Relaxed structures from a DFT study of the aqueous cleavage of the Si-O bond of Si(OSiH3)(OH)2-OSiH3 (a cluster model of SiO2) by F⁻; 3 further explicit waters

They can include metastable forms and fragments. Learned potentials proposed many of the starting structures.

The reactants' complex (1 F, 14 H, 7 O and 3 Si atoms, charge -1, singlet), relaxed in B3LYP-D4 in a continuum of water:
25
pbc="F F F"
O 1.585 -0.889 0.053
Si 0.192 -0.471 0.781
O 0.034 1.115 1.067
O 0.154 -1.255 2.205
Si -0.298 -1.192 3.788
O -1.076 -0.99 -0.135
Si -2.238 -2.166 -0.137
F -0.076 2.727 -0.862
O 1.911 0.142 -2.396
O 2.429 2.716 -1.532
O -0.818 0.82 -2.51
H -1.123 0.15 -1.874
H -0.016 1.778 0.3
H -1.666 -0.632 3.906
H -0.273 -2.573 4.321
H 0.65 -0.344 4.55
H -3.181 -1.852 -1.235
H -2.953 -2.175 1.162
H -1.621 -3.494 -0.368
H 2.229 1.048 -2.167
H 1.75 -0.54 -0.87
H 1.465 2.804 -1.282
H 2.577 3.379 -2.222
H -0.597 1.603 -1.937
H 0.959 0.292 -2.605

The products' complex (1 F, 14 H, 7 O and 3 Si atoms, charge -1, singlet), relaxed in B3LYP-D4 in a continuum of water:
25
pbc="F F F"
O -1.559 0.279 -1.832
Si -1.635 0.913 -0.323
O -0.44 1.844 0.12
O -1.881 -0.303 0.756
Si -2.358 -1.875 0.853
O 1.439 0.69 1.401
Si 1.117 -0.613 2.354
F -3.039 1.732 -0.362
O 1.169 2.68 -1.821
O 2.56 0.375 -1.15
O 0.617 -1.298 -2.084
H -0.77 -0.303 -1.999
H 0.661 1.163 0.917
H -3.79 -1.998 0.484
H -1.549 -2.72 -0.059
H -2.168 -2.327 2.25
H 0.724 -1.802 1.553
H 0.04 -0.328 3.336
H 2.368 -0.935 3.085
H 0.53 2.434 -1.087
H 1.583 3.507 -1.533
H 2.19 1.225 -1.491
H 2.315 0.404 -0.199
H 0.512 -2.006 -1.43
H 1.364 -0.739 -1.741

An intermediate (1 F, 14 H, 7 O and 3 Si atoms, charge -1, singlet), relaxed in B3LYP-D4 in a continuum of water:
25
pbc="F F F"
O -1.299 -0.774 -0.801
Si -0.4 -0.318 0.552
O 1.166 -0.906 0.777
O 0.24 1.093 -0.286
Si 0.305 2.643 0.247
O -1.076 0.658 1.732
Si -1.919 0.407 3.118
F -1.03 -1.732 1.347
O -0.079 -3.018 -2.047
O 2.378 -1.637 -1.653
O 1.346 0.712 -2.756
H -1.232 -0.13 -1.52
H 1.175 -1.739 1.272
H 1.009 2.775 1.548
H -1.035 3.273 0.363
H 1.076 3.411 -0.767
H -2.171 1.741 3.718
H -3.225 -0.248 2.858
H -1.15 -0.41 4.089
H -0.618 -2.317 -1.623
H 0.831 -2.654 -1.983
H 2.115 -0.85 -2.181
H 2.066 -1.398 -0.751
H 0.91 0.876 -1.882
H 0.617 0.542 -3.371
